Relaxed point defects in Ti4Ga2AlGe5 (I-4m2)

Each is one defect in a periodic cell, named by the atoms that it adds and removes. Nearby atoms may have rearranged, and its site needn't be the most stable one. Unless it was free, the lattice is the bulk crystal's, which may come from another functional.

One interstitial Cl atom (Al9ClGa18Ge45Ti36), relaxed in r2SCAN with the lattice free:
109
Lattice="-11.1816 0 -0.0365 0 -11.1322 0 -16.7279 16.6983 14.0112" pbc="T T T"
Ge -9.377 -9.241 -0.003
Ge -9.377 -1.896 -0.003
Ti -11.428 -1.966 1.924
Ti -11.428 1.962 1.924
Ti -11.225 -5.568 2.009
Ti -7.487 -5.568 1.988
Ti -3.688 -5.568 2.015
Ti -7.288 -2.27 2.013
Ti -3.778 -1.936 2.013
Ti -3.778 1.932 2.013
Ti -7.288 2.266 2.013
Ge -8.002 -0.002 2.518
Ge -13.269 -0.002 2.716
Cl -10.366 -0.002 2.699
Ge -9.371 -7.467 2.808
Ge -13.1 -7.382 2.793
Ge -13.1 -3.755 2.793
Ge -9.371 -3.67 2.808
Ge -5.461 -0.002 2.816
Ge -5.501 -7.288 2.871
Ge -5.501 -3.849 2.871
Ga -9.327 -5.568 4.497
Ga -5.553 -1.904 4.545
Ga -13.043 -1.836 4.5
Ga -13.043 1.831 4.5
Ga -5.553 1.9 4.545
Ga -13.006 -5.568 4.574
Ga -9.221 -1.854 4.74
Ga -9.221 1.85 4.74
Ga -16.715 5.564 4.702
Ti -7.424 -3.769 4.898
Ti -14.866 -3.717 4.896
Ti -11.173 -3.683 4.86
Ti -14.927 -0.002 4.904
Ti -11.149 -0.002 4.924
Ti -14.866 3.712 4.896
Ti -11.173 3.679 4.86
Ti -7.424 3.765 4.898
Ti -7.354 -0.002 4.98
Al -18.607 -1.881 7.022
Al -14.893 -1.87 7.008
Al -11.175 -1.861 7.031
Ge -16.747 -0.002 7.014
Ge -13.055 -0.002 7.008
Al -18.607 1.877 7.022
Al -14.893 1.866 7.008
Al -11.175 1.857 7.031
Ge -16.751 3.709 7.009
Ge -13.027 3.71 6.996
Ge -9.304 3.712 6.997
Al -18.623 5.564 6.998
Al -14.885 5.564 7.024
Al -11.16 5.564 6.987
Ge -16.751 7.419 7.009
Ge -13.027 7.418 6.996
Ge -9.304 7.416 6.997
Ge -9.293 -0.002 7.06
Ti -20.489 1.856 9.101
Ti -16.751 1.856 9.114
Ti -13.035 1.86 9.125
Ti -20.493 5.564 9.089
Ti -16.765 5.564 9.115
Ti -13.018 5.564 9.109
Ti -20.489 9.272 9.101
Ti -16.751 9.272 9.114
Ti -13.035 9.268 9.125
Ga -22.353 3.715 9.422
Ga -18.625 3.711 9.439
Ga -14.892 3.718 9.448
Ga -22.353 7.413 9.422
Ga -18.625 7.417 9.439
Ga -14.892 7.41 9.448
Ga -22.353 11.13 9.419
Ga -18.619 11.13 9.436
Ga -14.893 11.13 9.436
Ge -24.221 11.13 11.142
Ge -24.22 3.713 11.163
Ge -20.499 3.709 11.161
Ge -16.76 3.715 11.179
Ge -24.22 7.415 11.163
Ge -20.499 7.419 11.161
Ge -16.76 7.413 11.179
Ge -20.487 11.13 11.165
Ge -16.757 11.13 11.175
Ti -22.349 5.564 11.93
Ti -18.662 5.564 11.883
Ti -22.347 9.281 11.873
Ti -18.63 9.287 11.884
Ti -14.906 9.278 11.919
Ti -22.347 12.979 11.873
Ti -18.63 12.973 11.884
Ti -14.906 12.982 11.919
Ti -14.889 5.564 11.957
Ge -16.821 5.564 13.858
Ge -18.661 7.433 13.933
Ge -24.217 9.329 13.885
Ge -20.488 9.296 13.942
Ge -24.217 12.932 13.885
Ge -20.488 12.964 13.942
Ge -18.661 14.827 13.933
Ge -24.234 5.564 13.97
Ge -20.507 5.564 13.974
Ge -22.345 7.455 13.953
Ge -16.781 9.303 13.951
Ge -26.095 11.13 13.967
Ge -22.34 11.13 13.95
Ge -18.631 11.13 13.955
Ge -16.781 12.957 13.951
Ge -22.345 14.805 13.953

One interstitial Zn atom (Al9Ga18Ge45Ti36Zn), relaxed in r2SCAN with the lattice free:
109
Lattice="-11.1387 0 0 0 -11.1138 0 16.708 16.6706 14.047" pbc="T T T"
Ge -9.288 -9.264 0
Ge -5.575 -9.268 0.012
Ge -1.861 -9.264 0
Ge -7.438 -7.411 0.013
Ge -3.711 -7.411 0.013
Ge -0.005 -7.413 0.012
Ge -9.303 -5.553 0.018
Ge -5.575 -5.553 0.014
Ge -1.846 -5.553 0.018
Ge -7.438 -3.694 0.013
Ge -3.711 -3.694 0.013
Ge -0.005 -3.692 0.012
Ge -9.288 -1.841 0
Ge -5.575 -1.838 0.012
Ge -1.861 -1.841 0
Ti -7.426 -5.553 2.059
Ti -3.723 -5.553 2.059
Ti -0.005 -5.553 2.071
Ti -7.435 -1.84 2.064
Ti -3.714 -1.84 2.064
Ti -0.005 -1.845 2.062
Ti -7.435 1.849 2.064
Ti -3.714 1.849 2.064
Ti -0.005 1.853 2.062
Ge -5.575 -7.412 2.796
Ge -1.873 -7.404 2.786
Ge 1.862 -7.404 2.786
Ge -5.575 -3.693 2.796
Ge -1.873 -3.702 2.786
Ge 1.862 -3.702 2.786
Ge -5.575 0.004 2.8
Ge -1.854 0.004 2.802
Ge 1.843 0.004 2.802
Ga -5.575 -5.553 4.528
Ga -1.891 -5.553 4.533
Ga 1.881 -5.553 4.533
Ga -1.863 -1.862 4.53
Ga 1.852 -1.862 4.53
Ga -5.575 -1.85 4.546
Ga -5.575 1.859 4.546
Ga -1.863 1.871 4.53
Ga 1.852 1.871 4.53
Ti -0.005 -3.749 4.825
Ti -0.005 3.758 4.825
Ti -3.73 -3.705 4.881
Ti 3.72 -3.705 4.881
Ti -3.725 0.004 4.879
Ti -0.005 0.004 4.89
Ti 3.714 0.004 4.879
Ti -3.73 3.713 4.881
Ti 3.72 3.713 4.881
Al -0.005 -2.103 6.864
Ge -2.087 0.004 6.908
Ge 2.077 0.004 6.908
Al -0.005 2.112 6.864
Al 3.746 -1.9 7.013
Al 7.383 -1.9 7.013
Ge 5.564 0.004 7.021
Al 3.746 1.909 7.013
Al 7.383 1.909 7.013
Ge -1.909 3.74 7.006
Ge 1.899 3.74 7.006
Ge 5.564 3.733 7.012
Al -0.005 5.561 7.007
Al 3.728 5.561 7.007
Al 7.401 5.561 7.007
Ge -1.909 7.382 7.006
Ge 1.899 7.382 7.006
Ge 5.564 7.389 7.012
Zn -0.005 0.004 7.923
Ti 1.806 1.821 9.122
Ti 9.323 1.821 9.122
Ti 5.564 1.857 9.143
Ti 1.858 5.561 9.132
Ti 5.564 5.561 9.131
Ti 9.27 5.561 9.132
Ti 1.806 9.301 9.122
Ti 5.564 9.265 9.143
Ti 9.323 9.301 9.122
Ga 3.704 11.118 9.444
Ga 7.425 11.118 9.444
Ga 3.697 3.693 9.483
Ga 7.432 3.693 9.483
Ga 11.134 3.721 9.49
Ga 3.697 7.429 9.483
Ga 7.432 7.429 9.483
Ga 11.134 7.402 9.49
Ga 11.133 11.118 10.163
Ge 5.564 3.721 11.217
Ge 9.275 3.705 11.226
Ge 12.992 3.705 11.226
Ge 5.564 7.401 11.217
Ge 9.275 7.417 11.226
Ge 12.992 7.417 11.226
Ge 5.564 11.118 11.209
Ge 9.109 11.118 11.355
Ge 13.158 11.118 11.355
Ti 3.706 5.561 11.973
Ti 7.422 5.561 11.973
Ti 11.134 5.561 11.977
Ti 3.737 9.238 12.003
Ti 7.391 9.238 12.003
Ti 11.134 9.221 12.039
Ti 3.737 12.998 12.003
Ti 7.391 12.998 12.003
Ti 11.133 13.015 12.039
Ge 5.564 5.561 14.04
Ge 9.275 5.561 14.038
Ge 12.992 5.561 14.038
